Relaxed structures from a DFT study of W at the Σ5 (210)[001] symmetric tilt grain boundary in fcc Cu

They can include metastable forms and reference structures, such as a clean host or a free molecule. Learned potentials proposed many of the starting structures, and made any amorphous part.

A periodic cell (Cu179W), relaxed in r2SCAN with the first 30 atoms held:
180
Lattice="10.727 0 0 3.5757 7.9954 0 0 0 24.6857" pbc="T T T"
Cu 2.682 3.903 0
Cu 6.257 3.903 0
Cu 9.833 3.903 0
Cu 4.47 7.901 0
Cu 8.045 7.901 0
Cu 11.621 7.901 0
Cu 4.47 2.358 1.133
Cu 8.045 2.358 1.133
Cu 11.621 2.358 1.133
Cu 6.257 6.355 1.133
Cu 9.833 6.355 1.133
Cu 13.409 6.355 1.133
Cu 2.682 0.771 1.672
Cu 6.257 0.771 1.672
Cu 9.833 0.771 1.672
Cu 4.47 4.769 1.672
Cu 8.045 4.769 1.672
Cu 11.621 4.769 1.672
Cu 2.682 0.771 23.013
Cu 6.257 0.771 23.013
Cu 9.833 0.771 23.013
Cu 4.47 4.769 23.013
Cu 8.045 4.769 23.013
Cu 11.621 4.769 23.013
Cu 4.47 2.358 23.553
Cu 8.045 2.358 23.553
Cu 11.621 2.358 23.553
Cu 6.257 6.355 23.553
Cu 9.833 6.355 23.553
Cu 13.409 6.355 23.553
Cu 2.681 3.195 2.561
Cu 6.259 3.195 2.562
Cu 9.833 3.194 2.563
Cu 4.467 7.191 2.559
Cu 8.046 7.193 2.562
Cu 11.622 7.191 2.56
Cu 0.891 1.546 3.399
Cu 8.046 1.549 3.4
Cu 4.471 1.55 3.399
Cu 2.679 5.544 3.401
Cu 6.26 5.545 3.401
Cu 9.831 5.546 3.4
Cu 6.252 7.954 4.15
Cu 4.469 3.957 4.153
Cu 8.048 3.957 4.159
Cu 11.617 3.956 4.155
Cu 9.839 7.954 4.153
Cu 13.406 7.953 4.154
Cu 2.675 2.354 4.96
Cu 6.261 2.353 4.964
Cu 9.833 2.35 4.97
Cu 4.466 6.348 4.961
Cu 11.619 6.344 4.965
Cu 8.048 6.351 4.967
Cu 0.887 0.74 5.776
Cu 4.468 0.741 5.758
Cu 8.05 0.739 5.78
Cu 2.677 4.733 5.779
Cu 6.259 4.735 5.774
Cu 9.833 4.731 5.786
Cu 6.251 7.129 6.544
Cu 4.469 3.137 6.551
Cu 8.051 3.13 6.563
Cu 11.61 3.131 6.564
Cu 9.838 7.129 6.551
Cu 13.405 7.127 6.552
Cu 2.682 1.525 7.347
Cu 6.256 1.523 7.353
Cu 9.827 1.515 7.376
Cu 4.47 5.516 7.361
Cu 8.048 5.511 7.363
Cu 11.613 5.515 7.37
Cu 8.042 7.91 8.139
Cu 2.67 3.91 8.177
Cu 6.266 3.912 8.177
Cu 9.831 3.899 8.234
Cu 4.467 7.918 8.169
Cu 11.62 7.909 8.184
Cu 4.468 2.341 8.921
Cu 6.26 6.325 8.915
Cu 9.824 6.328 8.925
Cu 13.412 6.319 8.915
Cu 8.045 2.32 8.952
Cu 11.617 2.325 8.952
Cu 2.713 0.682 9.725
Cu 6.214 0.678 9.735
Cu 9.834 0.659 9.796
Cu 4.475 4.694 9.76
Cu 8.042 4.689 9.783
Cu 11.612 4.694 9.792
Cu 4.488 7.106 10.644
Cu 8.03 7.135 10.641
Cu 2.693 3.145 10.666
Cu 6.243 3.137 10.674
Cu 11.611 7.096 10.664
W 9.824 3.056 10.856
Cu 7.931 1.442 11.196
Cu 1.008 1.463 11.197
Cu 4.459 1.546 11.197
Cu 2.699 5.555 11.196
Cu 6.255 5.553 11.205
Cu 9.813 5.579 11.216
Cu 9.843 0.106 12.331
Cu 4.467 4.059 12.345
Cu 2.719 0.012 12.351
Cu 6.197 0.026 12.35
Cu 7.982 4.109 12.374
Cu 11.675 4.122 12.365
Cu 0.89 1.705 13.44
Cu 8.052 1.703 13.438
Cu 4.457 1.648 13.467
Cu 2.705 5.688 13.465
Cu 6.226 5.659 13.482
Cu 9.832 5.67 13.483
Cu 6.231 3.246 14.04
Cu 2.695 3.265 14.037
Cu 9.835 3.274 13.961
Cu 4.467 7.279 14.027
Cu 11.627 7.264 14.003
Cu 8.032 7.233 14.063
Cu 2.668 0.824 14.899
Cu 6.265 0.812 14.887
Cu 9.83 0.832 14.889
Cu 4.461 4.818 14.922
Cu 8.03 4.808 14.91
Cu 11.633 4.823 14.904
Cu 4.465 2.441 15.744
Cu 8.045 2.447 15.731
Cu 11.616 2.454 15.733
Cu 9.837 6.444 15.748
Cu 13.409 6.457 15.742
Cu 6.244 6.449 15.755
Cu 0.887 0.035 16.499
Cu 4.466 0.029 16.503
Cu 8.047 0.03 16.491
Cu 2.679 4.025 16.507
Cu 6.251 4.021 16.509
Cu 9.832 4.021 16.483
Cu 2.676 1.623 17.311
Cu 6.259 1.617 17.305
Cu 9.831 1.625 17.304
Cu 4.463 5.622 17.317
Cu 8.045 5.618 17.31
Cu 11.622 5.618 17.308
Cu 4.468 3.217 18.127
Cu 8.045 3.218 18.121
Cu 11.618 3.221 18.124
Cu 6.254 7.222 18.127
Cu 9.835 7.219 18.122
Cu 13.405 7.221 18.126
Cu 0.89 0.814 18.9
Cu 4.469 0.814 18.902
Cu 8.045 0.813 18.898
Cu 2.68 4.809 18.905
Cu 6.256 4.812 18.901
Cu 9.833 4.809 18.896
Cu 2.679 2.41 19.718
Cu 6.258 2.411 19.714
Cu 9.832 2.411 19.714
Cu 4.468 6.41 19.719
Cu 8.046 6.41 19.712
Cu 11.62 6.408 19.716
Cu 2.682 0.008 20.53
Cu 6.258 0.006 20.527
Cu 9.831 0.006 20.53
Cu 4.47 4.003 20.53
Cu 8.045 4.004 20.525
Cu 11.618 4.003 20.529
Cu 0.892 1.58 21.281
Cu 4.47 1.581 21.282
Cu 8.045 1.581 21.28
Cu 2.681 5.578 21.281
Cu 6.259 5.58 21.279
Cu 9.832 5.579 21.279
Cu 2.681 3.213 22.125
Cu 6.259 3.214 22.123
Cu 9.832 3.213 22.123
Cu 4.47 7.211 22.125
Cu 8.046 7.21 22.124
Cu 11.62 7.211 22.126

A periodic cell (Cu179W), relaxed in r2SCAN with the first 30 atoms held:
180
Lattice="10.727 0 0 3.5757 7.9954 0 0 0 24.6857" pbc="T T T"
Cu 2.682 3.903 0
Cu 6.257 3.903 0
Cu 9.833 3.903 0
Cu 4.47 7.901 0
Cu 8.045 7.901 0
Cu 11.621 7.901 0
Cu 4.47 2.358 1.133
Cu 8.045 2.358 1.133
Cu 11.621 2.358 1.133
Cu 6.257 6.355 1.133
Cu 9.833 6.355 1.133
Cu 13.409 6.355 1.133
Cu 2.682 0.771 1.672
Cu 6.257 0.771 1.672
Cu 9.833 0.771 1.672
Cu 4.47 4.769 1.672
Cu 8.045 4.769 1.672
Cu 11.621 4.769 1.672
Cu 2.682 0.771 23.013
Cu 6.257 0.771 23.013
Cu 9.833 0.771 23.013
Cu 4.47 4.769 23.013
Cu 8.045 4.769 23.013
Cu 11.621 4.769 23.013
Cu 4.47 2.358 23.553
Cu 8.045 2.358 23.553
Cu 11.621 2.358 23.553
Cu 6.257 6.355 23.553
Cu 9.833 6.355 23.553
Cu 13.409 6.355 23.553
Cu 2.682 3.205 2.557
Cu 6.258 3.205 2.557
Cu 9.833 3.205 2.559
Cu 4.47 7.2 2.558
Cu 8.046 7.201 2.559
Cu 11.622 7.202 2.558
Cu 0.894 1.562 3.398
Cu 4.471 1.564 3.399
Cu 8.045 1.564 3.399
Cu 2.681 5.561 3.401
Cu 6.256 5.561 3.402
Cu 9.835 5.562 3.401
Cu 4.47 3.978 4.153
Cu 8.044 3.979 4.15
Cu 11.621 3.978 4.153
Cu 6.256 7.976 4.152
Cu 9.834 7.976 4.152
Cu 13.408 7.976 4.151
Cu 2.68 2.38 4.954
Cu 6.258 2.382 4.961
Cu 9.833 2.379 4.96
Cu 4.467 6.377 4.963
Cu 8.045 6.376 4.964
Cu 11.622 6.376 4.963
Cu 0.89 0.773 5.772
Cu 4.472 0.775 5.769
Cu 8.045 0.773 5.772
Cu 2.686 4.767 5.777
Cu 6.254 4.771 5.779
Cu 9.831 4.768 5.775
Cu 6.257 7.173 6.55
Cu 9.835 7.17 6.548
Cu 4.467 3.17 6.553
Cu 8.044 3.176 6.551
Cu 11.622 3.171 6.552
Cu 13.406 7.169 6.551
Cu 2.68 1.569 7.354
Cu 6.262 1.571 7.361
Cu 9.828 1.572 7.36
Cu 4.466 5.563 7.37
Cu 8.046 5.566 7.366
Cu 11.62 5.556 7.357
Cu 2.679 3.96 8.187
Cu 6.256 3.969 8.177
Cu 9.834 3.965 8.176
Cu 4.459 7.968 8.161
Cu 8.051 7.968 8.159
Cu 11.622 7.96 8.168
Cu 4.471 2.384 8.93
Cu 8.046 2.388 8.933
Cu 11.615 2.384 8.933
Cu 6.25 6.385 8.919
Cu 9.849 6.376 8.922
Cu 13.395 6.371 8.925
Cu 6.271 0.746 9.755
Cu 9.814 0.748 9.76
Cu 2.682 0.754 9.752
Cu 4.466 4.733 9.78
Cu 11.621 4.736 9.781
Cu 8.042 4.76 9.764
Cu 6.273 3.194 10.636
Cu 4.441 7.175 10.61
Cu 8.07 7.182 10.615
Cu 2.681 3.163 10.709
Cu 9.814 3.186 10.652
Cu 11.621 7.176 10.669
Cu 0.867 1.588 11.199
Cu 4.498 1.595 11.201
Cu 8.038 1.592 11.21
Cu 2.682 5.579 11.207
Cu 6.257 5.625 11.204
Cu 9.828 5.587 11.207
Cu 6.249 0.029 12.342
Cu 9.837 0.029 12.342
W 2.676 0.076 12.344
Cu 4.499 4.03 12.343
Cu 8.032 4.038 12.342
Cu 11.596 4.042 12.343
Cu 0.866 1.591 13.486
Cu 4.494 1.595 13.488
Cu 8.036 1.595 13.476
Cu 2.68 5.581 13.476
Cu 6.251 5.624 13.479
Cu 9.829 5.589 13.478
Cu 2.68 3.166 13.98
Cu 6.269 3.194 14.049
Cu 9.813 3.189 14.032
Cu 11.619 7.179 14.014
Cu 4.437 7.18 14.074
Cu 8.068 7.179 14.068
Cu 6.269 0.747 14.93
Cu 2.68 0.754 14.936
Cu 9.812 0.75 14.926
Cu 4.463 4.735 14.908
Cu 11.621 4.738 14.904
Cu 8.04 4.76 14.918
Cu 4.469 2.387 15.756
Cu 8.043 2.39 15.752
Cu 11.613 2.387 15.752
Cu 6.249 6.385 15.766
Cu 9.848 6.377 15.763
Cu 13.392 6.373 15.759
Cu 2.676 3.961 16.5
Cu 6.254 3.969 16.508
Cu 9.832 3.966 16.508
Cu 4.456 7.97 16.524
Cu 8.05 7.969 16.524
Cu 11.62 7.96 16.516
Cu 2.678 1.571 17.331
Cu 6.261 1.572 17.324
Cu 9.825 1.573 17.326
Cu 4.464 5.565 17.316
Cu 8.044 5.567 17.318
Cu 11.62 5.556 17.328
Cu 4.466 3.172 18.132
Cu 8.044 3.178 18.135
Cu 11.621 3.172 18.134
Cu 6.255 7.175 18.135
Cu 9.834 7.172 18.137
Cu 13.404 7.169 18.134
Cu 0.89 0.774 18.914
Cu 4.47 0.775 18.915
Cu 8.044 0.773 18.912
Cu 2.685 4.766 18.91
Cu 6.253 4.773 18.906
Cu 9.83 4.768 18.91
Cu 2.68 2.381 19.731
Cu 6.258 2.382 19.723
Cu 9.832 2.379 19.725
Cu 4.466 6.377 19.722
Cu 8.045 6.376 19.721
Cu 11.621 6.376 19.723
Cu 4.471 3.979 20.533
Cu 8.043 3.98 20.535
Cu 11.62 3.978 20.533
Cu 6.257 7.976 20.534
Cu 9.832 7.977 20.534
Cu 13.408 7.976 20.535
Cu 0.893 1.562 21.288
Cu 4.471 1.564 21.286
Cu 8.044 1.563 21.287
Cu 2.68 5.561 21.285
Cu 6.257 5.562 21.283
Cu 9.834 5.562 21.285
Cu 2.682 3.205 22.128
Cu 6.257 3.204 22.127
Cu 9.833 3.205 22.127
Cu 4.469 7.2 22.127
Cu 8.044 7.201 22.127
Cu 11.621 7.201 22.127

A periodic cell (Cu179W), relaxed in r2SCAN with the first 30 atoms held:
180
Lattice="10.727 0 0 3.5757 7.9954 0 0 0 24.6857" pbc="T T T"
Cu 2.682 3.903 0
Cu 6.257 3.903 0
Cu 9.833 3.903 0
Cu 4.47 7.901 0
Cu 8.045 7.901 0
Cu 11.621 7.901 0
Cu 4.47 2.358 1.133
Cu 8.045 2.358 1.133
Cu 11.621 2.358 1.133
Cu 6.257 6.355 1.133
Cu 9.833 6.355 1.133
Cu 13.409 6.355 1.133
Cu 2.682 0.771 1.672
Cu 6.257 0.771 1.672
Cu 9.833 0.771 1.672
Cu 4.47 4.769 1.672
Cu 8.045 4.769 1.672
Cu 11.621 4.769 1.672
Cu 2.682 0.771 23.013
Cu 6.257 0.771 23.013
Cu 9.833 0.771 23.013
Cu 4.47 4.769 23.013
Cu 8.045 4.769 23.013
Cu 11.621 4.769 23.013
Cu 4.47 2.358 23.553
Cu 8.045 2.358 23.553
Cu 11.621 2.358 23.553
Cu 6.257 6.355 23.553
Cu 9.833 6.355 23.553
Cu 13.409 6.355 23.553
Cu 2.681 3.206 2.553
Cu 6.257 3.206 2.558
Cu 9.834 3.205 2.558
Cu 4.469 7.203 2.559
Cu 8.046 7.2 2.56
Cu 11.622 7.201 2.557
Cu 0.893 1.564 3.4
Cu 4.469 1.565 3.398
Cu 8.045 1.565 3.398
Cu 2.688 5.561 3.401
Cu 6.253 5.564 3.402
Cu 9.831 5.561 3.399
Cu 8.043 3.983 4.149
Cu 9.833 7.978 4.149
Cu 4.467 3.976 4.154
Cu 11.622 3.98 4.154
Cu 6.258 7.978 4.154
Cu 13.407 7.977 4.153
Cu 2.681 2.381 4.956
Cu 6.258 2.382 4.961
Cu 9.832 2.384 4.958
Cu 4.468 6.378 4.968
Cu 8.044 6.38 4.963
Cu 11.621 6.375 4.953
Cu 0.887 0.776 5.773
Cu 4.471 0.776 5.771
Cu 8.046 0.779 5.771
Cu 2.679 4.768 5.781
Cu 6.254 4.775 5.776
Cu 9.835 4.771 5.771
Cu 8.045 3.179 6.547
Cu 9.847 7.17 6.542
Cu 13.398 7.168 6.547
Cu 4.469 3.176 6.554
Cu 11.619 3.174 6.554
Cu 6.25 7.176 6.552
Cu 2.683 1.577 7.363
Cu 6.26 1.572 7.357
Cu 9.826 1.575 7.36
Cu 4.457 5.56 7.371
Cu 8.05 5.58 7.352
Cu 11.623 5.567 7.366
Cu 2.68 3.964 8.193
Cu 6.267 3.978 8.163
Cu 9.822 3.984 8.164
Cu 4.446 7.962 8.171
Cu 8.067 7.966 8.171
Cu 11.62 7.977 8.169
Cu 4.493 2.416 8.948
Cu 8.043 2.409 8.93
Cu 11.595 2.399 8.943
Cu 6.251 6.368 8.917
Cu 9.843 6.391 8.937
Cu 13.396 6.388 8.941
W 2.684 0.761 9.848
Cu 6.274 0.776 9.768
Cu 9.806 0.764 9.774
Cu 4.459 4.772 9.796
Cu 8.052 4.79 9.771
Cu 11.616 4.753 9.766
Cu 9.801 3.224 10.64
Cu 6.286 3.258 10.649
Cu 2.679 3.207 10.715
Cu 4.407 7.19 10.707
Cu 8.11 7.203 10.71
Cu 11.611 7.206 10.65
Cu 8.035 1.626 11.219
Cu 2.628 5.607 11.229
Cu 9.868 5.597 11.226
Cu 6.263 5.672 11.21
Cu 0.804 1.649 11.264
Cu 4.561 1.666 11.266
Cu 4.478 4.086 12.346
Cu 8.045 4.058 12.342
Cu 6.285 0.042 12.372
Cu 9.799 0.049 12.371
Cu 2.682 0.071 12.38
Cu 11.606 4.034 12.367
Cu 0.901 1.571 13.521
Cu 4.458 1.571 13.519
Cu 8.043 1.584 13.486
Cu 2.677 5.582 13.49
Cu 6.262 5.574 13.482
Cu 9.828 5.582 13.489
Cu 2.685 3.172 14.029
Cu 6.251 3.165 14.003
Cu 9.83 3.162 14.019
Cu 4.469 7.16 14.041
Cu 8.044 7.161 14.043
Cu 11.617 7.166 14.047
Cu 6.26 0.742 14.924
Cu 9.825 0.735 14.925
Cu 4.469 4.73 14.912
Cu 8.043 4.726 14.913
Cu 11.617 4.728 14.918
Cu 2.679 0.733 14.952
Cu 4.47 2.381 15.769
Cu 8.04 2.377 15.757
Cu 11.618 2.378 15.772
Cu 6.255 6.369 15.754
Cu 9.833 6.373 15.758
Cu 13.405 6.372 15.759
Cu 2.681 3.96 16.511
Cu 6.257 3.958 16.506
Cu 9.828 3.959 16.508
Cu 4.462 7.955 16.52
Cu 8.05 7.956 16.517
Cu 11.619 7.958 16.519
Cu 2.682 1.565 17.334
Cu 6.256 1.562 17.328
Cu 9.829 1.564 17.325
Cu 4.468 5.557 17.321
Cu 8.044 5.559 17.32
Cu 11.619 5.558 17.322
Cu 4.471 3.17 18.139
Cu 8.043 3.169 18.134
Cu 11.618 3.171 18.138
Cu 6.256 7.165 18.131
Cu 9.833 7.164 18.138
Cu 13.406 7.165 18.138
Cu 0.892 0.77 18.913
Cu 4.468 0.768 18.913
Cu 8.044 0.768 18.914
Cu 2.68 4.765 18.911
Cu 6.257 4.765 18.909
Cu 9.83 4.765 18.91
Cu 2.681 2.378 19.728
Cu 6.258 2.376 19.725
Cu 9.831 2.376 19.725
Cu 4.47 6.373 19.723
Cu 8.044 6.372 19.724
Cu 11.619 6.371 19.726
Cu 4.47 3.977 20.535
Cu 8.045 3.976 20.534
Cu 11.62 3.976 20.536
Cu 6.257 7.974 20.533
Cu 9.832 7.973 20.534
Cu 13.408 7.973 20.535
Cu 0.893 1.56 21.287
Cu 4.47 1.561 21.286
Cu 8.045 1.56 21.288
Cu 2.682 5.557 21.287
Cu 6.259 5.559 21.286
Cu 9.832 5.558 21.287
Cu 2.683 3.202 22.127
Cu 6.258 3.203 22.126
Cu 9.832 3.2 22.127
Cu 4.47 7.199 22.126
Cu 8.045 7.2 22.126
Cu 11.621 7.199 22.126

A periodic cell (Cu179W), relaxed in r2SCAN with the first 30 atoms held:
180
Lattice="10.727 0 0 3.5757 7.9954 0 0 0 24.6857" pbc="T T T"
Cu 2.682 3.903 0
Cu 6.257 3.903 0
Cu 9.833 3.903 0
Cu 4.47 7.901 0
Cu 8.045 7.901 0
Cu 11.621 7.901 0
Cu 4.47 2.358 1.133
Cu 8.045 2.358 1.133
Cu 11.621 2.358 1.133
Cu 6.257 6.355 1.133
Cu 9.833 6.355 1.133
Cu 13.409 6.355 1.133
Cu 2.682 0.771 1.672
Cu 6.257 0.771 1.672
Cu 9.833 0.771 1.672
Cu 4.47 4.769 1.672
Cu 8.045 4.769 1.672
Cu 11.621 4.769 1.672
Cu 2.682 0.771 23.013
Cu 6.257 0.771 23.013
Cu 9.833 0.771 23.013
Cu 4.47 4.769 23.013
Cu 8.045 4.769 23.013
Cu 11.621 4.769 23.013
Cu 4.47 2.358 23.553
Cu 8.045 2.358 23.553
Cu 11.621 2.358 23.553
Cu 6.257 6.355 23.553
Cu 9.833 6.355 23.553
Cu 13.409 6.355 23.553
Cu 2.685 3.2 2.556
Cu 6.257 3.201 2.556
Cu 9.83 3.199 2.558
Cu 4.469 7.2 2.562
Cu 8.04 7.196 2.556
Cu 11.627 7.195 2.558
Cu 0.895 1.558 3.4
Cu 4.471 1.558 3.398
Cu 8.042 1.554 3.4
Cu 2.685 5.555 3.399
Cu 6.256 5.56 3.399
Cu 9.83 5.556 3.399
Cu 8.039 3.972 4.146
Cu 11.62 3.975 4.131
Cu 9.831 7.961 4.138
Cu 4.475 3.972 4.151
Cu 6.258 7.973 4.156
Cu 13.41 7.968 4.158
Cu 2.689 2.373 4.953
Cu 6.259 2.371 4.963
Cu 9.822 2.37 4.953
Cu 4.473 6.371 4.965
Cu 8.044 6.366 4.962
Cu 11.618 6.364 4.964
Cu 8.025 0.749 5.768
Cu 0.889 0.768 5.776
Cu 4.492 0.756 5.764
Cu 2.688 4.768 5.766
Cu 6.261 4.762 5.777
Cu 9.823 4.762 5.765
Cu 4.48 3.158 6.549
Cu 11.62 3.176 6.513
Cu 6.264 7.169 6.547
Cu 8.035 3.162 6.552
Cu 9.83 7.157 6.561
Cu 13.402 7.152 6.555
Cu 9.803 1.545 7.345
Cu 2.71 1.552 7.344
Cu 6.256 1.558 7.378
Cu 4.49 5.553 7.357
Cu 8.031 5.567 7.365
Cu 11.614 5.555 7.368
Cu 2.71 3.99 8.161
Cu 6.259 3.957 8.189
Cu 9.801 3.986 8.162
Cu 4.472 7.926 8.17
Cu 11.613 7.949 8.191
Cu 8.045 7.955 8.187
Cu 4.463 2.381 8.943
Cu 8.05 2.377 8.943
Cu 6.263 6.365 8.944
Cu 13.411 6.376 8.939
W 11.619 2.379 8.953
Cu 9.821 6.389 8.95
Cu 2.694 0.721 9.8
Cu 9.818 0.713 9.8
Cu 6.252 0.751 9.79
Cu 4.466 4.74 9.789
Cu 8.045 4.741 9.788
Cu 11.617 4.796 9.783
Cu 2.671 3.189 10.7
Cu 6.253 3.18 10.671
Cu 9.838 3.181 10.699
Cu 4.477 7.158 10.674
Cu 8.051 7.172 10.688
Cu 11.599 7.19 10.7
Cu 4.464 1.601 11.223
Cu 8.042 1.61 11.224
Cu 2.679 5.604 11.221
Cu 6.261 5.583 11.222
Cu 9.824 5.581 11.227
Cu 0.891 1.537 11.288
Cu 2.689 0.042 12.37
Cu 9.822 0.042 12.37
Cu 6.25 0.056 12.355
Cu 11.623 4.043 12.37
Cu 4.476 4.062 12.36
Cu 8.027 4.051 12.365
Cu 0.892 1.604 13.542
Cu 4.474 1.609 13.489
Cu 8.033 1.603 13.49
Cu 2.679 5.6 13.487
Cu 6.255 5.616 13.49
Cu 9.829 5.596 13.489
Cu 2.689 3.194 14.035
Cu 6.252 3.201 14.04
Cu 9.822 3.19 14.036
Cu 4.464 7.195 14.029
Cu 8.052 7.194 14.034
Cu 11.611 7.186 14.028
Cu 2.692 0.761 14.925
Cu 6.255 0.761 14.924
Cu 9.818 0.757 14.923
Cu 4.47 4.765 14.922
Cu 8.038 4.762 14.92
Cu 11.619 4.752 14.913
Cu 4.47 2.401 15.763
Cu 8.039 2.401 15.762
Cu 11.619 2.407 15.779
Cu 6.256 6.399 15.762
Cu 9.83 6.395 15.757
Cu 13.406 6.395 15.758
Cu 2.684 3.979 16.515
Cu 6.255 3.981 16.518
Cu 9.827 3.982 16.512
Cu 4.468 7.978 16.511
Cu 8.046 7.976 16.517
Cu 11.617 7.973 16.513
Cu 2.682 1.58 17.325
Cu 6.257 1.579 17.326
Cu 9.829 1.579 17.322
Cu 4.469 5.579 17.326
Cu 8.043 5.578 17.325
Cu 11.619 5.574 17.318
Cu 4.47 3.185 18.14
Cu 8.044 3.185 18.139
Cu 11.619 3.187 18.142
Cu 6.257 7.182 18.14
Cu 9.832 7.18 18.136
Cu 13.407 7.181 18.136
Cu 0.893 0.782 18.91
Cu 4.469 0.782 18.912
Cu 8.044 0.781 18.91
Cu 2.681 4.781 18.911
Cu 6.257 4.781 18.914
Cu 9.832 4.779 18.912
Cu 2.681 2.387 19.724
Cu 6.256 2.387 19.726
Cu 9.832 2.386 19.724
Cu 4.469 6.386 19.726
Cu 8.046 6.385 19.726
Cu 11.619 6.383 19.722
Cu 4.469 3.987 20.536
Cu 8.045 3.985 20.537
Cu 11.62 3.985 20.536
Cu 6.258 7.984 20.535
Cu 9.832 7.984 20.534
Cu 13.408 7.983 20.535
Cu 0.894 1.567 21.286
Cu 4.469 1.569 21.286
Cu 8.046 1.567 21.286
Cu 2.681 5.566 21.285
Cu 6.259 5.565 21.287
Cu 9.833 5.565 21.286
Cu 2.681 3.207 22.128
Cu 6.258 3.206 22.127
Cu 9.833 3.206 22.128
Cu 4.47 7.204 22.127
Cu 8.046 7.204 22.127
Cu 11.62 7.203 22.125

A periodic cell (Cu180W), relaxed in r2SCAN with the first 30 atoms held:
181
Lattice="10.727 0 0 3.5757 7.9954 0 0 0 24.6857" pbc="T T T"
Cu 2.682 3.903 0
Cu 6.257 3.903 0
Cu 9.833 3.903 0
Cu 4.47 7.901 0
Cu 8.045 7.901 0
Cu 11.621 7.901 0
Cu 4.47 2.358 1.133
Cu 8.045 2.358 1.133
Cu 11.621 2.358 1.133
Cu 6.257 6.355 1.133
Cu 9.833 6.355 1.133
Cu 13.409 6.355 1.133
Cu 2.682 0.771 1.672
Cu 6.257 0.771 1.672
Cu 9.833 0.771 1.672
Cu 4.47 4.769 1.672
Cu 8.045 4.769 1.672
Cu 11.621 4.769 1.672
Cu 2.682 0.771 23.013
Cu 6.257 0.771 23.013
Cu 9.833 0.771 23.013
Cu 4.47 4.769 23.013
Cu 8.045 4.769 23.013
Cu 11.621 4.769 23.013
Cu 4.47 2.358 23.553
Cu 8.045 2.358 23.553
Cu 11.621 2.358 23.553
Cu 6.257 6.355 23.553
Cu 9.833 6.355 23.553
Cu 13.409 6.355 23.553
Cu 2.681 3.204 2.548
Cu 6.258 3.202 2.547
Cu 9.835 3.202 2.546
Cu 4.47 7.199 2.545
Cu 8.045 7.198 2.548
Cu 11.621 7.198 2.552
Cu 0.896 1.56 3.387
Cu 4.466 1.559 3.386
Cu 8.046 1.56 3.377
Cu 2.682 5.556 3.393
Cu 6.258 5.55 3.387
Cu 9.834 5.551 3.392
Cu 4.467 3.969 4.136
Cu 8.048 3.964 4.141
Cu 11.62 3.973 4.142
Cu 6.255 7.966 4.127
Cu 9.827 7.967 4.128
Cu 13.416 7.968 4.128
Cu 2.678 2.372 4.941
Cu 6.253 2.367 4.935
Cu 9.84 2.372 4.938
Cu 4.477 6.363 4.937
Cu 8.039 6.359 4.936
Cu 11.619 6.366 4.947
Cu 0.902 0.764 5.747
Cu 4.455 0.757 5.74
Cu 8.051 0.768 5.707
Cu 6.258 4.742 5.747
Cu 2.683 4.761 5.76
Cu 9.829 4.753 5.765
Cu 8.045 3.139 6.536
Cu 4.465 3.153 6.525
Cu 11.625 3.167 6.537
Cu 6.257 7.15 6.518
Cu 9.812 7.151 6.503
Cu 13.429 7.153 6.506
Cu 6.239 1.544 7.308
Cu 2.68 1.558 7.336
Cu 9.851 1.556 7.327
Cu 4.498 5.535 7.329
Cu 8.02 5.53 7.324
Cu 11.616 5.554 7.351
Cu 11.618 7.973 8.01
Cu 6.26 3.917 8.147
Cu 2.692 3.952 8.147
Cu 4.495 7.945 8.132
Cu 8.022 7.941 8.125
Cu 9.817 3.935 8.156
Cu 8.03 2.319 8.915
Cu 4.474 2.353 8.901
Cu 11.625 2.367 8.908
Cu 6.265 6.345 8.911
Cu 9.766 6.343 8.864
Cu 13.466 6.346 8.861
Cu 2.685 0.735 9.73
Cu 6.21 0.733 9.712
Cu 9.872 0.723 9.71
Cu 4.507 4.699 9.737
Cu 8.01 4.689 9.735
Cu 11.613 4.714 9.744
Cu 11.613 7.189 10.221
Cu 9.793 3.109 10.613
Cu 2.705 3.157 10.597
Cu 4.513 7.15 10.592
Cu 8.011 7.156 10.609
Cu 6.268 3.115 10.67
Cu 8.044 1.458 11.197
Cu 0.919 1.562 11.192
Cu 4.439 1.563 11.202
Cu 6.264 5.539 11.207
Cu 9.757 5.528 11.164
Cu 2.748 5.556 11.165
Cu 9.944 0.035 12.341
Cu 6.146 0.062 12.343
Cu 8.047 3.937 12.343
W 11.614 3.948 12.346
Cu 4.468 3.983 12.342
Cu 11.609 6.5 12.343
Cu 6.252 7.973 12.342
Cu 8.043 1.46 13.487
Cu 0.913 1.56 13.489
Cu 4.441 1.564 13.484
Cu 6.262 5.54 13.479
Cu 9.756 5.529 13.522
Cu 2.744 5.554 13.525
Cu 6.267 3.118 14.015
Cu 9.789 3.113 14.072
Cu 2.703 3.152 14.089
Cu 4.51 7.148 14.092
Cu 8.009 7.157 14.076
Cu 11.613 7.191 14.464
Cu 4.506 4.7 14.948
Cu 11.611 4.715 14.944
Cu 2.683 0.735 14.953
Cu 6.211 0.734 14.972
Cu 9.87 0.724 14.976
Cu 8.009 4.69 14.952
Cu 8.028 2.32 15.77
Cu 4.473 2.353 15.785
Cu 11.623 2.366 15.777
Cu 6.262 6.347 15.774
Cu 9.764 6.345 15.821
Cu 13.464 6.348 15.826
Cu 6.258 3.916 16.537
Cu 9.814 3.936 16.53
Cu 2.69 3.952 16.537
Cu 4.493 7.944 16.552
Cu 8.021 7.942 16.558
Cu 11.615 7.973 16.677
Cu 2.679 1.559 17.348
Cu 11.614 5.555 17.335
Cu 6.239 1.544 17.377
Cu 9.849 1.557 17.359
Cu 4.496 5.536 17.357
Cu 8.018 5.531 17.362
Cu 11.623 3.169 18.147
Cu 8.044 3.139 18.151
Cu 4.464 3.154 18.16
Cu 6.257 7.152 18.167
Cu 9.811 7.151 18.183
Cu 13.428 7.154 18.179
Cu 0.9 0.765 18.937
Cu 4.454 0.757 18.945
Cu 6.258 4.741 18.937
Cu 2.681 4.761 18.925
Cu 9.829 4.753 18.921
Cu 8.05 0.767 18.98
Cu 2.678 2.372 19.743
Cu 9.839 2.372 19.747
Cu 4.477 6.363 19.747
Cu 11.618 6.367 19.739
Cu 6.252 2.366 19.75
Cu 8.038 6.358 19.75
Cu 4.464 3.969 20.549
Cu 8.048 3.963 20.547
Cu 11.622 3.973 20.543
Cu 6.254 7.966 20.557
Cu 9.827 7.967 20.558
Cu 13.417 7.968 20.558
Cu 0.897 1.56 21.299
Cu 4.466 1.56 21.299
Cu 8.046 1.559 21.309
Cu 6.257 5.549 21.299
Cu 2.681 5.556 21.292
Cu 9.834 5.551 21.293
Cu 2.679 3.205 22.137
Cu 6.257 3.201 22.138
Cu 9.835 3.202 22.138
Cu 4.47 7.198 22.139
Cu 8.044 7.198 22.138
Cu 11.621 7.198 22.134
